Relaxed crystal structures

Bi2Ge2S5 (P-3m1), relaxed in vdW-DF-cx:
{"group": "P-3m1", "cell": {"a": 3.915, "c": 15.51}, "sites": [["Bi", "2c", 0, 0, 0.3175], ["Ge", "2d", "1/3", "2/3", 0.0979], ["S", "1a", 0, 0, 0], ["S", "2d", "1/3", "2/3", 0.4144], ["S", "2d", "1/3", "2/3", 0.8061]]}

Pb2Bi2Se5 (P-3m1), relaxed in vdW-DF-cx:
{"group": "P-3m1", "cell": {"a": 4.217, "c": 16.635}, "sites": [["Pb", "2d", "1/3", "2/3", 0.1103], ["Bi", "2c", 0, 0, 0.3336], ["Se", "1a", 0, 0, 0], ["Se", "2d", "1/3", "2/3", 0.4253], ["Se", "2d", "1/3", "2/3", 0.7804]]}

Bi2Sn2Se5 (P-3m1), relaxed in vdW-DF-cx:
{"group": "P-3m1", "cell": {"a": 4.176, "c": 16.445}, "sites": [["Bi", "2c", 0, 0, 0.3302], ["Sn", "2d", "1/3", "2/3", 0.1075], ["Se", "1a", 0, 0, 0], ["Se", "2d", "1/3", "2/3", 0.4244], ["Se", "2d", "1/3", "2/3", 0.7873]]}

Ge2As2Te5 (P-3m1), relaxed in vdW-DF-cx:
{"group": "P-3m1", "cell": {"a": 4.12, "c": 16.377}, "sites": [["Ge", "2d", "1/3", "2/3", 0.1075], ["As", "2c", 0, 0, 0.324], ["Te", "1a", 0, 0, 0], ["Te", "2d", "1/3", "2/3", 0.4191], ["Te", "2d", "1/3", "2/3", 0.7879]]}

Ge2Sb2Te5 (P-3m1), relaxed in vdW-DF-cx:
{"group": "P-3m1", "cell": {"a": 4.242, "c": 16.908}, "sites": [["Ge", "2d", "1/3", "2/3", 0.1007], ["Sb", "2c", 0, 0, 0.3181], ["Te", "1a", 0, 0, 0], ["Te", "2d", "1/3", "2/3", 0.4206], ["Te", "2d", "1/3", "2/3", 0.8009]]}

Bi2Sn2S5 (P-3m1), relaxed in vdW-DF-cx:
{"group": "P-3m1", "cell": {"a": 4.035, "c": 15.919}, "sites": [["Bi", "2c", 0, 0, 0.3292], ["Sn", "2d", "1/3", "2/3", 0.1072], ["S", "1a", 0, 0, 0], ["S", "2d", "1/3", "2/3", 0.4188], ["S", "2d", "1/3", "2/3", 0.7882]]}
